Relaxed point defects in Ti2AlO (P63/mmc)

Each is one defect in a periodic cell, named by the atoms that it adds and removes. Nearby atoms may have rearranged, and its site needn't be the most stable one. Unless it was free, the lattice is the bulk crystal's, which may come from another functional.

One interstitial He atom (Al18HeO18Ti36), relaxed in r2SCAN with the lattice free:
73
Lattice="4.3465 7.5283 0 4.3464 -7.5283 -0.0001 -0.0001 0.0001 -14.153" pbc="T T T"
O 4.348 2.515 -14.127
Ti 4.348 -4.173 -12.828
Ti 2.902 -1.669 -12.828
Ti 5.794 -1.669 -12.828
Ti 1.449 0.841 -12.829
Ti 4.348 0.836 -12.826
Ti 7.247 0.841 -12.829
Ti 2.894 3.355 -12.826
Ti 5.802 3.355 -12.826
Ti 4.348 5.863 -12.829
Al 4.348 -5.847 -10.628
Al 2.898 -3.341 -10.623
Al 5.798 -3.341 -10.623
Al 1.452 -0.832 -10.627
Al 4.348 -0.829 -10.623
Al 7.243 -0.832 -10.628
Al 2.9 1.679 -10.626
Al 5.796 1.679 -10.626
Al 4.348 4.187 -10.626
Ti 4.348 -4.182 -8.417
Ti 2.894 -1.664 -8.417
Ti 5.802 -1.664 -8.417
Ti 1.448 0.841 -8.431
Ti 7.247 0.841 -8.432
Ti 4.348 0.852 -8.421
Ti 2.907 3.347 -8.421
Ti 5.789 3.347 -8.421
Ti 4.348 5.863 -8.431
O 4.348 -7.522 -7.1
O 2.897 -5.008 -7.097
O 5.799 -5.008 -7.097
O 1.453 -2.508 -7.097
O 4.348 -2.504 -7.089
O 7.242 -2.508 -7.097
O 2.904 0.005 -7.097
O 5.792 0.005 -7.097
O 4.348 2.515 -7.091
Ti 4.348 -5.771 -5.769
Ti 2.909 -3.334 -5.753
Ti 5.787 -3.334 -5.753
Ti 1.518 -0.87 -5.768
Ti 7.178 -0.87 -5.769
Ti 4.348 -0.842 -5.753
Ti 2.896 1.677 -5.773
Ti 5.799 1.677 -5.773
Ti 4.348 4.192 -5.773
He 4.348 -7.522 -4.959
Al 4.348 -4.166 -3.539
Al 2.908 -1.672 -3.539
Al 5.788 -1.672 -3.539
Al 1.584 0.919 -3.473
Al 4.348 0.851 -3.543
Al 7.112 0.919 -3.473
Al 2.907 3.347 -3.543
Al 5.789 3.347 -3.543
Al 4.348 5.707 -3.473
Ti 4.348 -5.853 -1.339
Ti 2.894 -3.343 -1.339
Ti 5.802 -3.343 -1.339
Ti 1.448 -0.829 -1.339
Ti 4.348 -0.825 -1.339
Ti 7.248 -0.829 -1.339
Ti 2.914 1.687 -1.299
Ti 5.783 1.687 -1.299
Ti 4.348 4.171 -1.299
O 4.348 -7.523 -0.004
O 2.907 -5.013 0
O 5.789 -5.013 0
O 1.455 -2.498 0
O 4.348 -2.504 -0.012
O 7.242 -2.497 0
O 2.896 -0.001 0
O 5.8 -0.001 0
